Relaxed structures: R-3m PdCoO2(0001) on Fddd TiSi2(010)

3 cells of PdCoO2(0001) on 1 of TiSi2(010), with [1-100] along [100]; the film is strained by +0.7% and −2.1% in the plane and +0.5% along its normal. The learned potential PET-MAD placed the film on the substrate, for up to three pairs of terminations. DFT then relaxed up to 6 Å on each side of the interface, with the rest of the substrate held and the rest of the film rigid, and the same atoms of each slab alone.

The interface (6 Co, 12 O, 6 Pd, 12 Si and 6 Ti atoms), relaxed in r2SCAN+rVV10:
42
Lattice="4.7772 0 0 2.3886 4.2541 0 0 0 35.84" pbc="T T F"
Si 3.573 2.115 6.572
Ti 2.394 4.252 7.106
Si 5.971 2.13 7.847
Si 2.391 0 8.251
Ti 3.581 2.128 9.179
Si 4.777 0.001 9.862
Si 5.968 2.126 10.419
Ti 2.389 0.001 11.152
Si 3.583 2.127 11.877
Si 0 0 12.498
Ti 5.97 2.127 13.263
Si 2.387 0 13.931
Si 3.581 2.127 14.532
Ti 4.775 0.001 15.249
Si 5.97 2.127 16.003
Si 4.777 4.252 16.615
Ti 3.578 2.126 17.302
Si 0.008 0.006 17.828
Pd 2.385 0.006 19.059
Pd 4.775 1.443 19.568
Pd 2.381 2.821 19.567
O 4.768 1.42 21.645
O 2.374 2.804 21.645
O 4.763 4.243 21.584
Co 1.598 1.395 22.592
Co 3.984 2.831 22.593
Co 6.359 4.242 22.581
O 3.201 1.401 23.559
O 5.588 2.826 23.558
O 3.192 4.24 23.558
Pd 3.193 1.405 25.55
Pd 5.581 2.823 25.55
Pd 3.193 4.241 25.55
O 3.188 1.407 27.513
O 5.577 2.825 27.513
O 3.188 4.243 27.513
Co 4.794 1.408 28.508
Co 2.405 2.826 28.508
Co 4.794 4.244 28.508
O 1.618 1.409 29.383
O 4.006 2.827 29.383
O 6.395 4.245 29.383

The strained slab of R-3m PdCoO2(0001) alone (6 Co, 12 O and 6 Pd atoms), relaxed in r2SCAN+rVV10:
24
Lattice="4.7772 0 0 2.3886 4.2541 0 0 0 23.04" pbc="T T F"
Pd 4.787 1.404 6.604
Pd 2.399 2.822 6.604
Pd 4.787 4.24 6.604
O 4.762 1.406 8.651
O 2.374 2.824 8.652
O 4.762 4.242 8.652
Co 1.59 1.406 9.618
Co 3.979 2.824 9.618
Co 6.367 4.243 9.618
O 3.195 1.406 10.59
O 5.584 2.824 10.59
O 3.196 4.242 10.59
Pd 3.191 1.407 12.592
Pd 5.58 2.825 12.592
Pd 3.191 4.243 12.592
O 3.187 1.409 14.555
O 5.575 2.827 14.555
O 3.187 4.245 14.555
Co 4.792 1.41 15.55
Co 2.404 2.828 15.55
Co 4.792 4.246 15.55
O 1.616 1.411 16.425
O 4.005 2.829 16.425
O 6.394 4.247 16.425

The interface (6 Co, 12 O, 6 Pd, 12 Si and 6 Ti atoms), relaxed in r2SCAN+rVV10:
42
Lattice="4.7772 0 0 2.3886 4.2541 0 0 0 35.84" pbc="T T F"
Si 3.573 2.115 6.617
Ti 2.394 4.252 7.151
Si 5.971 2.13 7.893
Si 2.391 0 8.297
Ti 3.581 2.128 9.225
Si 4.777 0.001 9.908
Si 5.968 2.126 10.465
Ti 2.389 0.001 11.198
Si 3.583 2.127 11.922
Si 0 0 12.544
Ti 1.194 2.127 13.31
Si 2.389 0 13.984
Si 3.584 2.127 14.558
Ti 2.391 4.253 15.364
Si 5.968 2.13 16.085
Si 2.393 0.007 16.532
Ti 3.579 2.14 17.282
Si 4.781 0.033 18.043
O 1.101 0.654 19.275
O 3.594 2.129 19.311
O 6.108 3.601 19.273
Co 2.826 0.691 20.337
Co 5.217 2.11 20.34
Co 2.845 3.499 20.438
O 4.416 0.718 21.318
O 2.027 2.071 21.318
O 4.476 3.526 21.319
Pd 4.42 0.708 23.325
Pd 2.032 2.1 23.329
Pd 4.441 3.532 23.329
O 4.422 0.699 25.319
O 2.033 2.117 25.319
O 4.422 3.535 25.319
Co 1.25 0.699 26.284
Co 3.638 2.117 26.284
Co 6.027 3.535 26.284
O 2.855 0.699 27.23
O 5.243 2.117 27.23
O 2.855 3.535 27.23
Pd 2.861 0.712 29.3
Pd 5.25 2.13 29.3
Pd 2.861 3.548 29.3

The strained slab of R-3m PdCoO2(0001) alone (6 Co, 12 O and 6 Pd atoms), relaxed in r2SCAN+rVV10:
24
Lattice="4.7772 0 0 2.3886 4.2541 0 0 0 23.04" pbc="T T F"
O 1.232 0.694 6.581
O 3.62 2.112 6.582
O 6.009 3.53 6.582
Co 2.833 0.693 7.467
Co 5.221 2.111 7.467
Co 2.833 3.53 7.467
O 4.439 0.693 8.463
O 2.05 2.111 8.463
O 4.439 3.529 8.463
Pd 4.431 0.696 10.443
Pd 2.043 2.114 10.443
Pd 4.431 3.532 10.443
O 4.427 0.696 12.445
O 2.039 2.114 12.445
O 4.427 3.532 12.445
Co 1.255 0.696 13.409
Co 3.644 2.114 13.409
Co 6.033 3.532 13.409
O 2.86 0.696 14.355
O 5.249 2.114 14.355
O 2.86 3.533 14.355
Pd 2.866 0.709 16.426
Pd 5.255 2.127 16.426
Pd 2.866 3.545 16.426
